Relaxed structures: GaAs0.9375P0.0625/In0.3125Ga0.6875P on GaAs(001)

Each layer is strained to the substrate's lattice, and an alloy is one quasirandom cell.

A superlattice of the two layers (As23Ga39In9P25), relaxed in r2SCAN:
96
Lattice="7.9917 0 0 0 7.9917 0 0 0 33.3937" pbc="T T T"
Ga 0.029 4.01 0.731
Ga 0.027 7.98 0.688
Ga 3.972 7.977 0.739
Ga 3.971 4.012 0.751
As 6.008 0.003 2.096
As 6.002 3.994 2.113
As 1.985 7.976 2.148
As 1.993 4.013 2.168
Ga 1.99 1.995 3.538
Ga 6.004 1.995 3.52
Ga 6 5.997 3.512
Ga 1.993 5.999 3.563
As 4.002 1.995 4.923
As 4.009 5.996 4.93
As 7.98 5.995 4.943
As 7.988 1.997 4.953
Ga 4.001 0.001 6.33
Ga 4 3.994 6.329
Ga 7.987 4.005 6.352
Ga 7.987 7.982 6.353
As 2.006 4.004 7.744
As 2.007 7.982 7.739
As 5.985 7.983 7.746
As 5.986 4.002 7.75
Ga 1.998 1.993 9.13
Ga 5.993 1.993 9.131
Ga 2.042 5.996 9.167
Ga 5.949 5.996 9.168
As 3.997 1.994 10.522
As 7.989 1.987 10.536
P 3.996 5.995 10.521
As 7.99 6.002 10.537
Ga 3.999 4.04 11.87
Ga 7.987 3.995 11.921
Ga 3.998 7.945 11.881
Ga 7.987 7.99 11.963
As 2.013 3.993 13.282
As 5.976 4.002 13.302
As 2.032 7.991 13.324
As 5.956 7.983 13.343
Ga 2.035 2.017 14.717
Ga 5.952 2.016 14.728
Ga 2.018 5.972 14.692
Ga 5.966 5.973 14.739
As 0.02 5.99 16.047
As 0.004 1.999 16.057
As 3.987 2.096 16.188
As 3.966 5.901 16.152
In 0.028 4.004 17.681
Ga 3.965 4.019 17.703
In 0.035 7.98 17.676
In 3.964 7.977 17.689
P 5.902 4.085 19.055
P 5.999 7.899 19.141
P 2.084 3.992 19.173
P 1.996 0.007 19.26
Ga 2.015 2.014 20.541
In 5.98 2.016 20.505
Ga 2.011 5.981 20.519
Ga 5.979 5.975 20.467
P 4.019 5.991 21.816
P 7.968 5.975 21.798
P 0.087 2.007 21.915
P 3.91 1.997 21.938
Ga 3.999 4.03 23.166
Ga 7.988 4.026 23.165
Ga 3.999 7.954 23.169
Ga 7.988 7.953 23.168
P 1.999 4.1 24.426
P 5.977 0.001 24.51
P 5.992 3.995 24.485
P 2.01 7.885 24.45
In 2.018 2.012 25.835
Ga 5.974 2.017 25.835
Ga 2.013 5.976 25.816
Ga 5.979 5.977 25.817
P 0.011 5.992 27.072
P 7.89 1.995 27.191
P 3.984 5.906 27.155
P 4.096 2.099 27.279
In 0.004 4.035 28.647
Ga 4.001 4.045 28.637
In 0.005 7.949 28.649
In 3.999 7.958 28.64
P 5.896 4.121 30.042
P 2.1 4.002 30.085
P 5.994 7.875 30.144
P 2.006 0.003 30.183
In 5.976 2.027 31.45
Ga 2.022 5.977 31.448
Ga 2.027 2.022 31.451
Ga 5.975 5.972 31.491
P 0.104 2.023 32.827
P 0.014 5.969 32.764
P 3.986 5.989 32.811
P 3.9 2.004 32.878
